Relaxed crystal structures

Mg2VRh5B2 (P4/mbm), relaxed in r2SCAN:
{"group": "P4/mbm", "cell": {"a": 9.364, "c": 2.897}, "sites": [["Mg", "4g", 0.1765, 0.6765, 0], ["Rh", "2c", 0, 0.5, 0.5], ["Rh", "8j", 0.071, 0.2149, 0.5], ["V", "2a", 0, 0, 0], ["B", "4g", 0.3761, 0.8761, 0]]}

V2Rh5Ga2Al (R-3m), relaxed in r2SCAN:
{"group": "R-3m", "cell": {"a": 4.254, "c": 26.188}, "sites": [["Al", "3a", 0, 0, 0], ["Rh", "6c", 0, 0, 0.1007], ["Ga", "6c", 0, 0, 0.202], ["Rh", "6c", 0, 0, 0.3006], ["V", "6c", 0, 0, 0.3997], ["Rh", "3b", 0, 0, 0.5]]}

Mg2V2Rh5Al (R-3m), relaxed in r2SCAN:
{"group": "R-3m", "cell": {"a": 4.292, "c": 26.288}, "sites": [["Al", "3a", 0, 0, 0], ["Rh", "6c", 0, 0, 0.094], ["Mg", "6c", 0, 0, 0.199], ["Rh", "6c", 0, 0, 0.302], ["V", "6c", 0, 0, 0.4016], ["Rh", "3b", 0, 0, 0.5]]}

Mg2NiRh5B2 (P4/mbm), relaxed in r2SCAN:
{"group": "P4/mbm", "cell": {"a": 9.284, "c": 2.889}, "sites": [["Mg", "4g", 0.1763, 0.6763, 0], ["Rh", "2c", 0, 0.5, 0.5], ["Rh", "8j", 0.0708, 0.2142, 0.5], ["Ni", "2a", 0, 0, 0], ["B", "4g", 0.3728, 0.8728, 0]]}

LaNi2Rh5B2 (Cmmm), relaxed in PBEsol:
{"group": "Cmmm", "cell": {"a": 5.426, "b": 15.98, "c": 2.96}, "sites": [["La", "2a", 0, 0, 0], ["Rh", "2c", 0.5, 0, 0.5], ["Rh", "8q", 0.2433, 0.1483, 0.5], ["B", "4i", 0, 0.3935, 0], ["Ni", "4i", 0, 0.2514, 0]]}

Ca2NiRh5B2 (P4/mbm), relaxed in PBEsol:
{"group": "P4/mbm", "cell": {"a": 9.531, "c": 2.931}, "sites": [["Ca", "4g", 0.1771, 0.6771, 0], ["Rh", "2c", 0, 0.5, 0.5], ["Rh", "8j", 0.0684, 0.2188, 0.5], ["Ni", "2a", 0, 0, 0], ["B", "4g", 0.3755, 0.8755, 0]]}

Li2NiRh5B2 (P4/mbm), relaxed in r2SCAN:
{"group": "P4/mbm", "cell": {"a": 9.202, "c": 2.829}, "sites": [["Li", "4g", 0.1741, 0.6741, 0], ["Rh", "2c", 0, 0.5, 0.5], ["Rh", "8j", 0.0737, 0.2125, 0.5], ["Ni", "2a", 0, 0, 0], ["B", "4g", 0.3731, 0.8731, 0]]}

Mg2NiRh5Si2 (P4/mbm), relaxed in PBEsol:
{"group": "P4/mbm", "cell": {"a": 9.463, "c": 3.153}, "sites": [["Mg", "4g", 0.1709, 0.6709, 0], ["Rh", "2c", 0, 0.5, 0.5], ["Rh", "8j", 0.0709, 0.2003, 0.5], ["Ni", "2a", 0, 0, 0], ["Si", "4g", 0.3679, 0.8679, 0]]}
